Relaxed structures: Sr3SiCl2

In Sr3SiCl2, a fraction x of the Sr atoms was replaced by Pb. Every composition used one cell of 12 atoms with 6 of these sites, and the atoms and the lattice relaxed.

Sr3SiCl2 (Immm), relaxed in r2SCAN (our DFT code):
{"group": "Immm", "cell": {"a": 4.558, "b": 6.163, "c": 13.388}, "sites": [["Cl", "4j", 0, 0.5, 0.3263], ["Si", "2d", 0, 0.5, 0], ["Sr", "2a", 0, 0, 0], ["Sr", "4i", 0, 0, 0.3487]]}

Sr3SiCl2 (Immm), relaxed in HISS (our DFT code):
{"group": "Immm", "cell": {"a": 4.572, "b": 6.146, "c": 13.451}, "sites": [["Cl", "4j", 0, 0.5, 0.3254], ["Si", "2d", 0, 0.5, 0], ["Sr", "2a", 0, 0, 0], ["Sr", "4i", 0, 0, 0.3504]]}

Sr3SiCl2 (started in Immm), relaxed in LDA (SIESTA):
{"group": "C2/m", "cell": {"a": 7.464, "b": 12.856, "c": 4.403, "beta": 126.14}, "sites": [["Cl", "4h", 0, 0.1717, 0.5], ["Si", "2d", 0, 0.5, 0.5], ["Sr", "2a", 0, 0, 0], ["Sr", "4g", 0, 0.3427, 0]]}

Sr2PbSiCl2 (C2/c), relaxed in PBEsol (our DFT code) (doubtful: it relaxed to a cell whose proportions differ from the given one's by over 8%):
{"group": "C2/c", "cell": {"a": 7.927, "b": 12.972, "c": 7.648, "beta": 112.45}, "sites": [["Cl", "8f", 0.1944, 0.0987, 0.993], ["Pb", "4e", 0, 0.373, 0.25], ["Si", "4d", 0.25, 0.25, 0.5], ["Sr", "4e", 0, 0.0811, 0.25], ["Sr", "4e", 0, 0.2716, 0.75]]}

Sr2PbSiCl2 (C2/c), relaxed in HISS (our DFT code):
{"group": "C2/c", "cell": {"a": 8.031, "b": 13.196, "c": 7.773, "beta": 113.29}, "sites": [["Cl", "8f", 0.193, 0.0989, 0.9945], ["Pb", "4e", 0, 0.3687, 0.25], ["Si", "4d", 0.25, 0.25, 0.5], ["Sr", "4e", 0, 0.0812, 0.25], ["Sr", "4e", 0, 0.2703, 0.75]]}

Sr2PbSiCl2 (C2/c), relaxed in HSE06 (our DFT code):
{"group": "C2/c", "cell": {"a": 7.984, "b": 13.306, "c": 7.776, "beta": 112.72}, "sites": [["Cl", "8f", 0.1973, 0.0983, 0.9936], ["Pb", "4e", 0, 0.3709, 0.25], ["Si", "4d", 0.25, 0.25, 0.5], ["Sr", "4e", 0, 0.0837, 0.25], ["Sr", "4e", 0, 0.2677, 0.75]]}

SrPb2SiCl2 (C2/m), relaxed in r2SCAN (our DFT code) (doubtful):
{"group": "C2/m", "cell": {"a": 7.783, "b": 13.923, "c": 4.243, "beta": 123.03}, "sites": [["Cl", "4h", 0, 0.1424, 0.5], ["Pb", "4g", 0, 0.3702, 0], ["Si", "2d", 0, 0.5, 0.5], ["Sr", "2a", 0, 0, 0]]}

SrPb2SiCl2 (started in C2/m), relaxed in PBEsol (our DFT code) (doubtful: it relaxed to a cell whose proportions differ from the given one's by over 8%):
{"group": "Immm", "cell": {"a": 4.227, "b": 6.399, "c": 13.493}, "sites": [["Cl", "4j", 0, 0.5, 0.3543], ["Pb", "4i", 0, 0, 0.3673], ["Si", "2d", 0, 0.5, 0], ["Sr", "2a", 0, 0, 0]]}

SrPb2SiCl2 (started in C2/m), relaxed in HISS (our DFT code):
{"group": "Immm", "cell": {"a": 4.212, "b": 6.513, "c": 14.2}, "sites": [["Cl", "4j", 0, 0.5, 0.3611], ["Pb", "4i", 0, 0, 0.373], ["Si", "2d", 0, 0.5, 0], ["Sr", "2a", 0, 0, 0]]}

SrPb2SiCl2 (started in C2/m), relaxed in HSE06 (our DFT code):
{"group": "Immm", "cell": {"a": 4.231, "b": 6.531, "c": 14.432}, "sites": [["Cl", "4j", 0, 0.5, 0.3627], ["Pb", "4i", 0, 0, 0.3745], ["Si", "2d", 0, 0.5, 0], ["Sr", "2a", 0, 0, 0]]}

SrPb2SiCl2 (started in C2/m), relaxed in LDA (SIESTA):
{"group": "Immm", "cell": {"a": 4.217, "b": 6.327, "c": 13.032}, "sites": [["Cl", "4j", 0, 0.5, 0.3504], ["Pb", "4i", 0, 0, 0.3623], ["Si", "2d", 0, 0.5, 0], ["Sr", "2a", 0, 0, 0]]}

SrPb5Si2Cl4 (C2/m), relaxed in PBEsol (our DFT code) (doubtful: it relaxed to a cell whose proportions differ from the given one's by over 8%):
{"group": "C2/m", "cell": {"a": 7.572, "b": 13.294, "c": 7.575, "beta": 111.63}, "sites": [["Cl", "8j", 0.2431, 0.3509, 0.7426], ["Pb", "2a", 0, 0, 0], ["Pb", "4g", 0, 0.3657, 0], ["Pb", "4h", 0, 0.1362, 0.5], ["Si", "4i", 0.2383, 0, 0.7597], ["Sr", "2d", 0, 0.5, 0.5]]}

SrPb5Si2Cl4 (C2/m), relaxed in HISS (our DFT code):
{"group": "C2/m", "cell": {"a": 7.64, "b": 14.03, "c": 7.639, "beta": 112.86}, "sites": [["Cl", "8j", 0.2443, 0.3578, 0.7439], ["Pb", "2a", 0, 0, 0], ["Pb", "4g", 0, 0.3712, 0], ["Pb", "4h", 0, 0.1304, 0.5], ["Si", "4i", 0.2392, 0, 0.759], ["Sr", "2d", 0, 0.5, 0.5]]}

SrPb5Si2Cl4 (C2/m), relaxed in HSE06 (our DFT code):
{"group": "C2/m", "cell": {"a": 7.665, "b": 14.282, "c": 7.665, "beta": 112.78}, "sites": [["Cl", "8j", 0.2441, 0.3595, 0.7437], ["Pb", "2a", 0, 0, 0], ["Pb", "4g", 0, 0.373, 0], ["Pb", "4h", 0, 0.1286, 0.5], ["Si", "4i", 0.2395, 0, 0.7585], ["Sr", "2d", 0, 0.5, 0.5]]}

Pb3SiCl2 (C2/m), relaxed in r2SCAN (our DFT code):
{"group": "C2/m", "cell": {"a": 7.511, "b": 13.706, "c": 4.287, "beta": 124.52}, "sites": [["Cl", "4h", 0, 0.1494, 0.5], ["Pb", "2a", 0, 0, 0], ["Pb", "4g", 0, 0.3658, 0], ["Si", "2d", 0, 0.5, 0.5]]}

Pb3SiCl2 (C2/m), relaxed in PBEsol (our DFT code) (doubtful: it relaxed to a cell whose proportions differ from the given one's by over 8%):
{"group": "C2/m", "cell": {"a": 7.436, "b": 13.185, "c": 4.287, "beta": 125.04}, "sites": [["Cl", "4h", 0, 0.1533, 0.5], ["Pb", "2a", 0, 0, 0], ["Pb", "4g", 0, 0.3624, 0], ["Si", "2d", 0, 0.5, 0.5]]}

Pb3SiCl2 (C2/m), relaxed in HISS (our DFT code):
{"group": "C2/m", "cell": {"a": 7.473, "b": 13.882, "c": 4.25, "beta": 124.36}, "sites": [["Cl", "4h", 0, 0.1466, 0.5], ["Pb", "2a", 0, 0, 0], ["Pb", "4g", 0, 0.3676, 0], ["Si", "2d", 0, 0.5, 0.5]]}

Pb3SiCl2 (C2/m), relaxed in HSE06 (our DFT code):
{"group": "C2/m", "cell": {"a": 7.502, "b": 14.119, "c": 4.267, "beta": 124.37}, "sites": [["Cl", "4h", 0, 0.1453, 0.5], ["Pb", "2a", 0, 0, 0], ["Pb", "4g", 0, 0.3694, 0], ["Si", "2d", 0, 0.5, 0.5]]}

Pb3SiCl2 (C2/m), relaxed in LDA (SIESTA):
{"group": "C2/m", "cell": {"a": 7.4, "b": 12.83, "c": 4.285, "beta": 125.14}, "sites": [["Cl", "4h", 0, 0.1566, 0.5], ["Pb", "2a", 0, 0, 0], ["Pb", "4g", 0, 0.3583, 0], ["Si", "2d", 0, 0.5, 0.5]]}
